Relaxed structures from a DFT study of Fe on Al's site in YAl3N4 (Cm)

They can include metastable forms and reference structures, such as a clean host or a free molecule. Learned potentials proposed many of the starting structures, and made any amorphous part.

A periodic cell (Al26FeN36Y9, atomic moments summing to 4.6 μB), relaxed in r2SCAN:
72
Lattice="0 -9.8123 0 9.1326 0 5.0285 -8.6343 -4.9061 5.0669" pbc="T T T"
N 0.13 -8.155 1.346
N 0.129 -1.665 1.346
N 0.146 -4.909 1.352
Al 1.835 -8.167 2.079
Al 1.851 -4.908 2.088
Al 1.834 -1.649 2.079
Al -1.344 -8.174 2.453
Al -1.337 -4.909 2.458
Al -1.345 -1.643 2.454
N -1.203 -9.815 3.428
N -1.22 -6.544 3.45
N 4.715 -4.909 3.428
N 4.74 -8.122 3.454
N -1.22 -3.274 3.45
N 4.74 -1.695 3.455
N -4.632 -9.813 3.964
N 1.289 -8.175 3.951
N -4.632 -6.54 3.967
N 1.288 -4.907 3.957
N -4.634 -3.276 3.968
N 1.288 -1.639 3.951
Al -5.518 -11.45 4.475
Al 0.405 -9.814 4.46
Al -5.518 -8.178 4.475
Al 6.357 -8.177 4.466
Al 0.399 -6.543 4.471
Al -5.536 -4.909 4.461
Al 6.329 -4.908 4.453
Al 0.398 -3.273 4.471
Al 6.357 -1.638 4.466
Y -2.696 -9.814 5.035
Y 3.222 -8.176 5.035
Y 3.22 -4.91 5.041
Y 3.221 -1.642 5.034
Y -8.622 -11.44 5.059
Y -8.621 -8.191 5.059
Y -2.706 -6.537 5.068
Y -8.58 -4.91 5.095
Y -2.708 -3.278 5.067
N -2.561 -11.443 6.39
N 3.362 -9.816 6.378
N -2.561 -8.186 6.39
N 3.364 -6.547 6.381
N -2.513 -4.908 6.423
N 3.364 -3.271 6.381
N -5.815 -11.448 6.523
N 0.109 -9.813 6.505
N -5.815 -8.18 6.523
N 6.027 -8.178 6.501
N 0.115 -6.551 6.51
N -5.916 -4.908 6.46
N 6.029 -4.908 6.496
N 0.115 -3.264 6.51
N 6.026 -1.639 6.502
Al -0.855 -11.446 7.134
Al 5.063 -9.815 7.123
Al -0.856 -8.181 7.134
Al 5.066 -6.543 7.127
Al 5.065 -3.272 7.127
Al -0.804 -4.907 7.166
Al -4.042 -11.43 7.5
Al 1.882 -9.814 7.485
Al -4.042 -8.199 7.501
Al 1.881 -6.55 7.484
Fe -4.063 -4.908 7.513
Al 1.882 -3.267 7.486
N 2.006 -11.448 8.475
N 2.006 -8.181 8.475
N 1.992 -4.909 8.452
N -1.41 -11.441 9.004
N -1.41 -8.186 9.005
N -1.381 -4.907 9.033

A periodic cell (Al26FeN36Y9, charge +2, atomic moments summing to 2.8 μB), relaxed in r2SCAN:
72
Lattice="0 -9.8123 0 9.1326 0 5.0285 -8.6343 -4.9061 5.0669" pbc="T T T"
Y 0.046 -0.019 0.033
N 0.131 -4.926 1.344
N 0.167 -1.675 1.35
N 0.185 -8.181 1.363
Al 1.857 -8.125 2.136
Al 1.828 -4.919 2.092
Al 1.841 -1.714 2.123
Al -1.324 -8.185 2.456
Al -1.348 -4.919 2.454
Al -1.326 -1.649 2.451
N 4.711 -1.607 3.331
N -1.179 -9.825 3.413
N 4.762 -8.194 3.354
N 4.701 -4.906 3.431
N -1.236 -6.56 3.461
N -1.235 -3.28 3.456
N -4.623 -9.817 3.952
N 1.314 -8.167 3.988
N -4.615 -6.556 3.963
N 1.266 -4.911 3.957
N -4.619 -3.276 3.965
N 1.302 -1.657 3.98
Al -5.498 -4.918 4.382
Al -5.517 -11.444 4.463
Al 0.422 -9.817 4.473
Al -5.522 -8.192 4.467
Al 6.388 -8.17 4.478
Al 0.395 -6.544 4.479
Al 6.315 -4.905 4.464
Al 0.392 -3.279 4.477
Al 6.376 -1.613 4.478
Y -2.678 -9.785 5.005
Y 3.262 -8.176 5.035
Y 3.24 -1.65 5.04
Y -2.71 -13.076 5.073
Y -8.618 -11.456 5.058
Y -2.716 -6.501 5.084
Y 3.189 -4.916 5.05
N -2.567 -11.424 6.369
N 3.349 -9.815 6.363
N -2.584 -8.154 6.374
N 3.363 -6.559 6.386
N 3.362 -3.269 6.386
N -5.808 -11.449 6.528
N 0.092 -9.8 6.506
N -5.823 -8.206 6.523
N 6.029 -8.183 6.468
N 0.073 -6.522 6.516
N 6.025 -4.91 6.49
N 0.086 -3.269 6.516
N 6.022 -1.635 6.468
N -5.795 -4.955 6.578
N -2.598 -4.867 6.566
Al -0.861 -11.425 7.132
Al 5.06 -9.816 7.114
Al -0.874 -8.173 7.129
Al 5.08 -6.547 7.116
Al 5.076 -3.277 7.114
Al -0.768 -4.886 7.21
Al -4.08 -8.234 7.448
Al -4.053 -11.397 7.455
Al 1.868 -9.807 7.48
Al 1.876 -6.563 7.487
Fe -4.078 -4.901 7.515
Al 1.879 -3.255 7.49
N 2.003 -11.442 8.472
N 1.994 -8.182 8.48
N 1.992 -4.909 8.466
N -1.424 -11.44 9
N -1.458 -8.158 8.994
N -1.377 -4.897 9.042
Y 0.487 -8.208 10.081

A periodic cell (Al26FeN36Y9, charge +5), relaxed in r2SCAN:
72
Lattice="0 -9.8123 0 9.1326 0 5.0285 -8.6343 -4.9061 5.0669" pbc="T T T"
Y 0.15 -9.815 0.144
N 0.104 -8.094 1.37
N 0.131 -4.909 1.412
N 0.102 -1.725 1.37
Al 1.829 -4.905 2.142
Al 1.656 -7.814 2.231
Al 1.654 -1.998 2.231
Al -1.363 -8.158 2.509
Al -1.359 -4.91 2.524
Al -1.363 -1.663 2.512
N 5.038 -8.131 3.312
N 5.041 -1.683 3.312
N -1.119 -9.816 3.406
N 4.712 -4.907 3.462
N -1.309 -6.551 3.576
N -1.312 -3.271 3.579
Al -5.505 -4.904 3.841
N -4.591 -9.809 3.928
N 1.35 -8.123 4.031
N -4.575 -6.519 3.964
N 1.255 -4.904 4.004
N -4.575 -3.288 3.963
N 1.348 -1.685 4.031
Al -5.476 -11.436 4.426
Al -5.477 -8.184 4.426
Al 0.463 -9.811 4.487
Al 6.535 -8.14 4.54
Al 0.365 -6.528 4.538
Al 6.334 -4.905 4.491
Al 0.364 -3.283 4.539
Al 6.536 -1.669 4.54
Y 3.397 -8.158 4.947
Y 3.396 -1.659 4.941
Y -2.638 -9.812 4.964
Y 3.196 -4.909 5.086
Y -2.725 -6.407 5.265
Y -2.729 -3.406 5.27
N -2.577 -11.457 6.345
N 3.383 -9.817 6.269
N -2.578 -8.167 6.343
N 3.422 -6.592 6.391
N -6.019 -4.908 6.399
N 3.423 -3.223 6.388
N 0.11 -9.81 6.488
N 6.071 -8.19 6.466
N 0.087 -6.57 6.511
N 6.052 -4.906 6.502
N 0.088 -3.24 6.511
N 6.072 -1.623 6.469
N -5.806 -11.422 6.568
N -5.805 -8.2 6.57
N -4.935 -4.908 6.889
Al -0.854 -11.404 7.126
Al 5.08 -9.813 7.09
Al -0.855 -8.218 7.124
Al 5.164 -6.571 7.105
Al 5.164 -3.241 7.105
Al 1.891 -12.926 7.396
Al 1.915 -9.815 7.423
Al 1.89 -6.702 7.398
Al -0.163 -4.906 7.405
Al -4.049 -11.345 7.458
Al -4.048 -8.281 7.457
Fe -3.576 -4.906 7.813
N 1.798 -4.907 8.258
N 2.045 -11.412 8.461
N 2.043 -8.217 8.462
N -1.388 -11.409 8.987
N -1.389 -8.212 8.985
N -1.313 -4.905 8.962
Y 0.539 -11.388 10.061
Y 0.535 -8.243 10.062

A periodic cell (Al26FeN36Y9, charge +4, atomic moments summing to 1.2 μB), relaxed in r2SCAN:
72
Lattice="0 -9.8123 0 9.1326 0 5.0285 -8.6343 -4.9061 5.0669" pbc="T T T"
Y 0.058 -9.815 0.137
N 0.101 -8.102 1.369
N 0.141 -4.91 1.421
N 0.101 -1.717 1.369
Al 1.848 -4.906 2.137
Al 1.69 -7.876 2.193
Al 1.691 -1.935 2.192
Al -1.364 -8.15 2.511
Al -1.358 -4.91 2.517
Al -1.364 -1.671 2.512
N -1.141 -9.816 3.407
N 4.965 -8.095 3.383
N 4.745 -4.907 3.446
N 4.968 -1.718 3.381
N -1.302 -6.542 3.575
N -1.304 -3.279 3.576
N -4.588 -9.809 3.933
N 1.329 -8.136 4.001
N -4.58 -6.513 3.975
Al -5.54 -4.904 3.965
N 1.279 -4.904 4.002
N -4.58 -3.293 3.973
N 1.329 -1.673 4
Al -5.471 -11.436 4.441
Al -5.472 -8.184 4.441
Al 0.446 -9.811 4.473
Al 6.484 -8.104 4.51
Al 0.379 -6.527 4.519
Al 6.365 -4.905 4.477
Al 0.378 -3.283 4.518
Al 6.486 -1.706 4.51
Y -8.578 -11.391 5.044
Y -2.646 -9.812 4.982
Y -8.578 -8.241 5.045
Y 3.352 -8.164 4.962
Y 3.352 -1.653 4.958
Y 3.233 -4.908 5.071
Y -2.723 -6.405 5.264
Y -2.725 -3.408 5.266
N -2.555 -11.469 6.342
N 3.397 -9.816 6.293
N -2.555 -8.157 6.342
N -6.044 -4.907 6.344
N 3.42 -6.575 6.396
N 3.421 -3.241 6.393
N 0.126 -9.81 6.481
N 6.079 -8.179 6.474
N 0.106 -6.568 6.502
N 6.06 -4.906 6.499
N 0.108 -3.241 6.501
N 6.08 -1.634 6.476
N -5.796 -11.431 6.557
N -5.796 -8.193 6.558
N -4.918 -4.907 6.825
Al -0.837 -11.406 7.125
Al 5.092 -9.813 7.089
Al -0.837 -8.216 7.125
Al 5.153 -6.56 7.114
Al 5.154 -3.252 7.112
Al 1.902 -12.946 7.412
Al 1.927 -9.814 7.434
Al 1.901 -6.681 7.414
Al -0.184 -4.905 7.383
Al -4.019 -11.378 7.482
Al -4.019 -8.25 7.481
Fe -3.581 -4.906 7.797
N 1.778 -4.907 8.296
N 2.053 -11.417 8.463
N 2.053 -8.211 8.463
N -1.386 -4.905 8.91
N -1.35 -11.401 8.984
N -1.349 -8.22 8.985

A periodic cell (Al26FeN36Y9, charge +4, atomic moments summing to 2.9 μB), relaxed in r2SCAN:
72
Lattice="0 -9.8123 0 9.1326 0 5.0285 -8.6343 -4.9061 5.0669" pbc="T T T"
Y -0.111 -9.812 0.116
N 0.141 -8.141 1.363
N 0.143 -4.907 1.414
N 0.139 -1.672 1.363
Al 1.85 -4.905 2.13
Al 1.77 -7.989 2.153
Al 1.77 -1.819 2.152
Al -1.334 -8.147 2.515
Al -1.356 -4.907 2.499
Al -1.335 -1.669 2.515
N -1.16 -9.813 3.412
N 4.873 -8.086 3.449
N 4.753 -4.907 3.418
N 4.876 -1.727 3.447
N -1.294 -6.535 3.559
N -1.296 -3.28 3.559
N -4.574 -9.811 3.943
N 1.315 -8.15 3.974
N -4.604 -6.516 3.963
N 1.289 -4.904 3.992
N -4.603 -3.293 3.963
N 1.315 -1.659 3.973
Al -5.586 -4.906 4.176
Al -5.47 -11.432 4.452
Al 0.434 -9.812 4.464
Al -5.471 -8.191 4.451
Al 6.416 -8.052 4.538
Al 0.39 -6.529 4.49
Al 6.363 -4.906 4.468
Al 0.39 -3.281 4.489
Al 6.417 -1.761 4.538
Y -2.642 -9.815 5.01
Y 3.288 -8.172 5.006
Y 3.249 -4.908 5.049
Y 3.289 -1.645 5.005
Y -8.57 -11.406 5.063
Y -8.569 -8.22 5.064
Y -2.746 -6.396 5.214
Y -2.746 -3.417 5.215
N -2.558 -11.505 6.348
N 3.395 -9.816 6.336
N -2.559 -8.123 6.347
N -5.873 -4.912 6.326
N 3.406 -6.558 6.396
N 3.407 -3.26 6.396
N -5.796 -11.44 6.541
N 0.113 -9.811 6.483
N -5.797 -8.184 6.54
N 6.091 -8.174 6.48
N 0.122 -6.567 6.492
N 6.058 -4.907 6.489
N 0.124 -3.244 6.49
N 6.092 -1.639 6.481
N -4.588 -4.911 6.556
Al -0.835 -11.422 7.124
Al 5.101 -9.813 7.102
Al -0.836 -8.202 7.125
Al 5.129 -6.541 7.121
Al 5.13 -3.271 7.122
Al -0.172 -4.906 7.34
Al 1.92 -12.969 7.453
Al -4.035 -11.389 7.472
Al 1.912 -9.814 7.459
Al -4.036 -8.239 7.47
Al 1.919 -6.657 7.453
Fe -3.471 -4.906 7.907
N 1.743 -4.907 8.357
N 2.047 -11.418 8.474
N 2.047 -8.208 8.473
N -1.505 -4.907 8.806
N -1.352 -11.412 8.99
N -1.351 -8.211 8.991

A periodic cell (Al26FeN36Y9, charge +4, atomic moments summing to 4.3 μB), relaxed in r2SCAN:
72
Lattice="0 -9.8123 0 9.1326 0 5.0285 -8.6343 -4.9061 5.0669" pbc="T T T"
Y -0.094 -9.814 0.124
N 0.121 -8.126 1.363
N 0.129 -4.909 1.429
N 0.121 -1.69 1.362
Al 1.762 -7.997 2.136
Al 1.84 -4.907 2.135
Al 1.763 -1.813 2.136
Al -1.342 -8.137 2.521
Al -1.371 -4.908 2.516
Al -1.342 -1.684 2.52
Fe 5.289 0 2.914
N -1.154 -9.816 3.397
N 4.914 -8.085 3.403
N 4.754 -4.908 3.425
N 4.917 -1.73 3.4
N -1.313 -6.536 3.581
N -1.315 -3.284 3.584
N -4.577 -9.809 3.933
N 1.318 -8.146 3.964
N -4.611 -6.512 3.971
N 1.279 -4.904 3.996
N -4.61 -3.293 3.968
N 1.319 -1.662 3.965
Al -5.591 -4.904 4.172
Al -5.472 -11.429 4.446
Al -5.472 -8.191 4.446
Al 0.442 -9.811 4.453
Al 0.383 -6.532 4.495
Al 6.366 -4.905 4.472
Al 0.382 -3.278 4.495
Al 6.433 -8.024 4.553
Al 6.433 -1.788 4.553
Y -2.64 -9.814 4.992
Y 3.308 -8.163 4.971
Y 3.242 -4.908 5.049
Y 3.31 -1.65 4.969
Y -8.558 -11.392 5.06
Y -8.558 -8.235 5.06
Y -2.762 -6.405 5.256
Y -2.765 -3.409 5.258
N -2.557 -11.482 6.347
N 3.4 -9.815 6.306
N -2.557 -8.146 6.347
N 3.405 -6.565 6.388
N -5.93 -4.911 6.378
N 3.406 -3.251 6.385
N -5.802 -11.436 6.543
N 0.122 -9.811 6.471
N -5.803 -8.188 6.544
N 6.081 -8.165 6.481
N 0.12 -6.568 6.497
N 6.049 -4.907 6.492
N 0.121 -3.241 6.496
N 6.084 -1.647 6.482
N -4.637 -4.908 6.559
Al -0.831 -11.413 7.118
Al 5.095 -9.812 7.092
Al -0.831 -8.21 7.119
Al 5.121 -6.537 7.129
Al 5.122 -3.274 7.127
Al -0.175 -4.905 7.342
Al 1.92 -12.964 7.443
Al 1.921 -9.815 7.44
Al 1.918 -6.664 7.445
Al -4.038 -11.378 7.466
Al -4.038 -8.252 7.465
N 1.738 -4.908 8.349
N 2.053 -11.414 8.462
N 2.053 -8.216 8.462
N -1.498 -4.905 8.844
N -1.341 -11.4 8.988
N -1.34 -8.223 8.988

A periodic cell (Al26FeN36Y9, charge -1, atomic moments summing to 3.7 μB), relaxed in r2SCAN:
72
Lattice="0 -9.8123 0 9.1326 0 5.0285 -8.6343 -4.9061 5.0669" pbc="T T T"
N 0.139 -8.198 1.31
N 0.161 -4.906 1.334
N 0.139 -1.619 1.312
Al 1.844 -8.195 2.06
Al 1.863 -4.906 2.081
Al 1.844 -1.619 2.06
Al -1.329 -8.179 2.443
Al -1.318 -4.907 2.449
Al -1.328 -1.634 2.446
N -1.211 -9.812 3.44
N -1.188 -6.54 3.422
N 4.71 -4.908 3.429
N -1.187 -3.274 3.424
N 4.671 -8.161 3.455
N 4.673 -1.657 3.46
N 1.292 -8.194 3.909
N 1.312 -4.905 3.944
N 1.292 -1.617 3.909
N -4.626 -9.811 3.979
N -4.612 -6.542 3.986
N -4.605 -3.272 3.992
N 7.093 -9.804 4.073
Al 0.405 -9.813 4.449
Al 6.329 -4.905 4.45
Al -5.502 -11.454 4.488
Al -5.507 -8.171 4.487
Al 6.286 -8.166 4.486
Al 0.423 -6.558 4.453
Al -5.511 -4.907 4.49
Al 0.424 -3.254 4.457
Al 6.291 -1.638 4.486
Y 3.178 -11.455 5.06
Y -2.698 -9.819 5.064
Y 3.179 -8.174 5.058
Y -2.667 -6.536 5.072
Y 3.23 -4.907 5.055
Y -2.657 -3.295 5.083
N 0.208 -12.947 6.428
N -2.562 -11.45 6.416
N 3.366 -9.814 6.392
N -2.564 -8.184 6.415
N 0.202 -6.679 6.422
N 3.388 -6.54 6.394
N -2.678 -4.922 6.409
N 3.393 -3.276 6.397
N -5.818 -11.452 6.519
N 0.12 -9.812 6.509
N -5.817 -8.174 6.518
N 6.022 -8.165 6.537
N -5.832 -4.906 6.521
N 6.046 -4.905 6.502
N 6.025 -1.645 6.537
Al -0.835 -11.446 7.127
Al 5.069 -9.812 7.135
Al -0.838 -8.18 7.126
Al 5.08 -6.538 7.147
Fe -0.839 -4.912 7.153
Al 5.083 -3.272 7.152
Al -4.053 -11.453 7.515
Al 1.886 -9.813 7.504
Al -4.052 -8.175 7.516
Al 1.876 -6.55 7.47
Al -4.092 -4.911 7.543
Al 1.88 -3.261 7.472
N 2.02 -11.448 8.491
N 2.016 -8.177 8.487
N 2.017 -4.906 8.46
N -1.425 -11.45 9.011
N -1.426 -8.169 9.011
Y 0.453 -4.912 10.025
Y 0.507 -11.449 10.086
Y 0.507 -8.176 10.085

A periodic cell (Al26FeN36Y9, charge +1, atomic moments summing to 3.7 μB), relaxed in r2SCAN:
72
Lattice="0 -9.8123 0 9.1326 0 5.0285 -8.6343 -4.9061 5.0669" pbc="T T T"
Y -0.009 -9.817 0.012
N 0.156 -8.183 1.337
N 0.145 -4.909 1.348
N 0.156 -1.637 1.338
Al 1.863 -8.169 2.079
Al 1.854 -4.907 2.082
Al 1.862 -1.646 2.079
Al -1.342 -4.909 2.444
Al 4.541 -9.811 2.518
Al -1.328 -8.18 2.451
Al -1.328 -1.639 2.453
N -1.208 -9.815 3.427
N 4.696 -8.162 3.432
N -1.227 -6.549 3.446
N 4.716 -4.905 3.414
N -1.228 -3.273 3.447
N 4.696 -1.647 3.432
N 1.29 -8.18 3.937
N 1.29 -4.908 3.95
N 1.289 -1.635 3.936
N -4.627 -9.813 3.957
N -4.604 -6.534 3.983
N -4.605 -3.281 3.983
Al 0.408 -6.548 4.444
Al 6.325 -4.907 4.448
Al 0.407 -3.269 4.443
Al -5.507 -11.449 4.478
Al 0.405 -9.814 4.453
Al -5.507 -8.176 4.479
Al 6.291 -8.124 4.469
Al -5.519 -4.909 4.475
Al 6.291 -1.69 4.469
Y -2.701 -9.808 5.033
Y 3.223 -4.911 5.039
Y -8.618 -11.448 5.062
Y -8.619 -8.182 5.061
Y 3.195 -8.172 5.056
Y -2.678 -6.513 5.086
Y -2.681 -3.288 5.086
Y 3.194 -1.648 5.055
N -2.568 -11.451 6.382
N 3.363 -9.817 6.378
N -2.569 -8.163 6.381
N 3.371 -6.536 6.399
N 3.371 -3.284 6.399
N -5.816 -11.445 6.515
N 0.11 -9.812 6.503
N -5.816 -8.181 6.515
N 6.037 -8.179 6.484
N 0.122 -6.595 6.475
N -5.782 -4.907 6.519
N 6.036 -4.908 6.49
N 0.123 -3.218 6.472
N 6.039 -1.638 6.486
N -2.483 -4.902 6.557
Al -0.858 -11.426 7.128
Al 5.067 -9.815 7.117
Al -0.859 -8.197 7.129
Al 5.079 -6.536 7.132
Al 5.079 -3.28 7.133
Fe -0.818 -4.905 7.208
Al -4.06 -11.437 7.493
Al 1.886 -9.813 7.493
Al -4.059 -8.185 7.493
Al 1.888 -6.55 7.497
Al 1.889 -3.266 7.497
N 2.01 -11.45 8.479
N 2.01 -8.178 8.479
N 1.972 -4.907 8.486
N -1.419 -11.446 8.997
N -1.42 -8.179 8.997
N -1.482 -4.907 9.002

A periodic cell (Al26FeN36Y9, charge +3, atomic moments summing to 1.9 μB), relaxed in r2SCAN:
72
Lattice="0 -9.8123 0 9.1326 0 5.0285 -8.6343 -4.9061 5.0669" pbc="T T T"
Y 0.01 -0.003 0.012
N 0.164 -8.188 1.347
N 0.164 -1.631 1.347
N 0.142 -4.908 1.358
Al 1.87 -4.907 2.048
Al 1.871 -8.167 2.077
Al 1.87 -1.649 2.076
Al -1.343 -8.199 2.429
Al -1.38 -4.91 2.406
Al -1.342 -1.621 2.43
Al 4.531 -9.812 2.524
N -1.218 -9.817 3.424
N 4.725 -8.174 3.412
N -1.259 -6.553 3.41
N 4.708 -4.906 3.414
N -1.261 -3.271 3.412
N 4.721 -1.636 3.415
N -4.631 -9.814 3.943
N 1.28 -4.908 3.921
N 1.276 -8.169 3.957
N -4.597 -6.546 3.979
N -4.598 -3.27 3.978
N 1.272 -1.647 3.956
Al 0.398 -6.53 4.288
Al 0.396 -3.288 4.289
Al -5.501 -11.44 4.483
Al 0.383 -9.814 4.461
Al -5.501 -8.187 4.485
Al 6.293 -8.093 4.468
Al -5.477 -4.908 4.514
Al 6.303 -4.907 4.471
Al 6.291 -1.72 4.469
Y -2.713 -9.806 5.025
Y 3.211 -8.17 5.045
Y 3.206 -4.911 5.034
Y 3.205 -1.649 5.047
Y -8.614 -11.447 5.07
Y -8.617 -8.182 5.068
Y -2.679 -6.497 5.072
Y -2.681 -3.3 5.073
N -2.567 -11.46 6.374
N 3.347 -9.816 6.367
N -2.569 -8.15 6.373
N 3.362 -6.536 6.396
N 3.363 -3.285 6.394
N -5.813 -11.448 6.513
N 0.094 -9.811 6.524
N -5.812 -8.179 6.515
N 6.033 -8.188 6.451
N -5.759 -4.909 6.539
N 6.013 -4.908 6.479
N 6.035 -1.627 6.452
N 0.042 -6.448 6.614
N -2.41 -4.899 6.578
N 0.043 -3.365 6.608
Al 5.055 -9.815 7.101
Al 5.079 -6.538 7.125
Al 5.079 -3.28 7.125
Al -0.912 -11.388 7.184
Al -0.913 -8.231 7.183
Fe -0.805 -4.905 7.189
Al -4.063 -11.432 7.484
Al 1.889 -9.814 7.5
Al -4.064 -8.19 7.484
Al 1.989 -6.529 7.595
Al 1.991 -3.29 7.594
N 2.01 -11.45 8.483
N 2.011 -8.18 8.485
N 2.044 -4.909 8.55
N -1.408 -4.906 8.907
N -1.429 -11.43 9.018
N -1.431 -8.194 9.016

A periodic cell (Al26FeN36Y9, charge -3, atomic moments summing to 2.2 μB), relaxed in r2SCAN:
72
Lattice="0 -9.8123 0 9.1326 0 5.0285 -8.6343 -4.9061 5.0669" pbc="T T T"
N 0.14 -8.183 1.26
N 0.161 -4.835 1.283
N 0.139 -1.552 1.261
Al 1.844 -8.193 2.012
Al 1.854 -4.86 2.045
Al 1.839 -1.571 2.012
Al -1.327 -8.151 2.392
Al -1.312 -4.861 2.408
Al -1.304 -1.588 2.419
N -1.188 -6.497 3.348
N -1.204 -9.759 3.423
N -1.174 -3.231 3.405
N 4.636 -8.163 3.466
N 4.653 -4.958 3.466
N 4.627 -1.697 3.479
N 1.286 -11.36 3.841
N 1.313 -8.161 3.853
N 1.321 -4.858 3.897
N -4.507 -13.046 4.031
N -4.604 -9.795 3.974
N -4.541 -6.527 4.033
N 7.115 -3.377 4.004
N 6.977 -9.828 4.146
Al 0.408 -9.753 4.423
Al 0.428 -6.526 4.354
Al 0.446 -3.189 4.424
Al -5.467 -11.442 4.489
Al 6.26 -8.178 4.488
Al -5.474 -8.146 4.495
Al 6.285 -4.972 4.49
Al -5.442 -4.873 4.505
Al 6.272 -1.69 4.478
Y -2.683 -9.863 5.048
Y 3.122 -11.439 5.062
Y 3.152 -8.119 5.087
Y -2.554 -6.574 5.123
Y 3.188 -4.888 5.11
Y -2.553 -3.35 5.155
N 0.21 -6.724 6.246
N 0.352 -12.755 6.332
N -2.553 -11.472 6.44
N 3.373 -9.792 6.376
N -2.627 -8.268 6.423
N 3.454 -3.23 6.404
N -5.819 -11.429 6.495
N 0.108 -9.758 6.534
N -5.816 -8.153 6.512
N 6 -8.142 6.541
N 3.354 -6.511 6.456
N -2.625 -4.971 6.472
N -5.798 -4.885 6.511
N 6.033 -4.91 6.526
N 6.041 -1.633 6.565
Al -0.796 -11.431 7.113
Al 5.078 -9.803 7.127
Al -0.906 -8.133 7.181
Al 5.063 -6.52 7.189
Al 5.124 -3.245 7.178
Fe -0.885 -5.578 7.421
Al 1.909 -3.202 7.448
Al -4.069 -11.468 7.516
Al 1.896 -9.782 7.503
Al -4.085 -8.209 7.535
Al 1.758 -6.495 7.529
Al -4.065 -4.928 7.565
N 2.06 -11.411 8.496
N 2.071 -8.177 8.486
N 2.145 -4.805 8.453
N -1.423 -11.481 9.018
Y 0.435 -4.892 9.86
Y 0.478 -8.082 9.987
Y 0.528 -11.41 10.072

A periodic cell (Al26FeN36Y9, charge -2, atomic moments summing to 3 μB), relaxed in r2SCAN:
72
Lattice="0 -9.8123 0 9.1326 0 5.0285 -8.6343 -4.9061 5.0669" pbc="T T T"
N 0.129 -8.205 1.287
N 0.163 -4.907 1.314
N 0.129 -1.606 1.285
Al 1.834 -8.209 2.037
Al 1.835 -1.601 2.037
Al 1.862 -4.906 2.066
Al -1.333 -8.181 2.429
Al -1.318 -4.907 2.43
Al -1.333 -1.632 2.427
N -1.217 -9.814 3.434
N -1.185 -6.535 3.4
N 4.698 -4.909 3.431
N -1.185 -3.276 3.397
N 4.644 -8.143 3.474
N 4.644 -1.675 3.475
N 1.278 -8.2 3.876
N 1.321 -4.905 3.926
N 1.28 -1.609 3.876
N -4.627 -9.813 3.977
N -4.577 -6.545 4.012
N -4.572 -3.268 4.014
N 7.001 -9.812 4.173
Al 0.4 -9.811 4.431
Al 0.422 -6.561 4.432
Al 0.423 -3.249 4.428
Al -5.492 -11.462 4.49
Al -5.493 -8.166 4.49
Al 6.263 -8.166 4.506
Al -5.481 -4.906 4.51
Al 6.32 -4.906 4.45
Al 6.263 -1.646 4.506
Y 3.142 -11.456 5.068
Y -2.7 -9.815 5.058
Y 3.142 -8.174 5.066
Y -2.614 -6.527 5.104
Y 3.228 -4.908 5.068
Y -2.607 -3.295 5.108
N 0.238 -12.899 6.364
N -2.566 -11.44 6.428
N 3.366 -9.814 6.393
N -2.565 -8.192 6.427
N 0.241 -6.725 6.369
N 3.392 -6.541 6.41
N -2.676 -4.913 6.434
N 3.392 -3.278 6.413
N -5.821 -11.452 6.51
N 0.117 -9.813 6.511
N -5.822 -8.173 6.51
N -5.824 -4.905 6.527
N 6.038 -4.908 6.505
N 6.009 -8.152 6.561
N 6.009 -1.66 6.559
Al -0.826 -11.457 7.121
Al 5.072 -9.812 7.134
Al -0.826 -8.168 7.121
Al 5.079 -6.54 7.171
Al 5.08 -3.274 7.172
Fe -0.727 -4.901 7.264
Al -4.063 -11.455 7.518
Al 1.887 -9.816 7.508
Al -4.062 -8.175 7.518
Al 1.857 -6.545 7.476
Al 1.853 -3.276 7.475
Al -4.075 -4.91 7.563
N 2.033 -11.451 8.486
N 2.032 -8.181 8.486
N 2.076 -4.911 8.459
N -1.439 -11.448 9.013
N -1.439 -8.175 9.013
Y 0.419 -4.904 9.947
Y 0.507 -11.456 10.064
Y 0.506 -8.17 10.065

A periodic cell (Al26FeN36Y9, atomic moments summing to 4.6 μB), relaxed in r2SCAN:
72
Lattice="0 -9.8123 0 9.1326 0 5.0285 -8.6343 -4.9061 5.0669" pbc="T T T"
N 0.15 -8.184 1.333
N 0.153 -4.907 1.342
N 0.149 -1.633 1.334
Al 1.854 -8.18 2.077
Al 1.857 -4.907 2.084
Al 1.854 -1.633 2.076
Al -1.33 -8.18 2.448
Al -1.33 -4.908 2.449
Al -1.331 -1.634 2.449
N -1.208 -9.813 3.436
N 4.699 -8.171 3.436
N -1.206 -6.544 3.435
N 4.712 -4.907 3.425
N -1.206 -3.271 3.434
N 4.699 -1.642 3.436
N 1.293 -8.185 3.936
N 1.293 -1.628 3.935
N -4.63 -9.812 3.969
N 7.165 -9.812 4.01
N -4.619 -6.541 3.977
N 1.297 -4.906 3.953
N -4.62 -3.274 3.978
Al -5.51 -11.45 4.485
Al 0.406 -9.813 4.459
Al -5.513 -8.176 4.485
Al 6.306 -8.163 4.475
Al 0.414 -6.551 4.453
Al -5.518 -4.908 4.482
Al 6.325 -4.907 4.454
Al 0.413 -3.262 4.453
Al 6.307 -1.65 4.474
Y -2.702 -9.817 5.049
Y 3.204 -8.175 5.048
Y 3.224 -4.911 5.045
Y 3.203 -1.642 5.048
Y -8.624 -11.45 5.064
Y -8.624 -8.175 5.063
Y -2.687 -6.536 5.061
Y -2.686 -3.273 5.059
N -2.566 -11.449 6.398
N 3.364 -9.815 6.384
N -2.567 -8.177 6.397
N 3.374 -6.542 6.391
N -2.587 -4.905 6.43
N 3.374 -3.276 6.39
N -5.816 -11.448 6.521
N 0.112 -9.812 6.511
N -5.815 -8.178 6.522
N 6.027 -8.172 6.511
N 0.146 -6.618 6.471
N -5.815 -4.907 6.522
N 6.037 -4.907 6.499
N 0.147 -3.196 6.471
N 6.028 -1.641 6.509
Al -0.855 -11.434 7.134
Al 5.067 -9.814 7.128
Al -0.856 -8.19 7.135
Al 5.074 -6.54 7.135
Al 5.074 -3.273 7.136
Fe -0.84 -4.906 7.166
Al -4.051 -11.448 7.507
Al 1.885 -9.814 7.497
Al -4.05 -8.178 7.507
Al 1.886 -6.551 7.488
Al -4.077 -4.907 7.534
Al 1.887 -3.264 7.489
N 2.011 -11.448 8.486
N 2.01 -8.18 8.484
N 2.005 -4.908 8.469
N -1.423 -11.449 9.009
N -1.425 -8.177 9.009
Y 0.499 -4.912 10.079
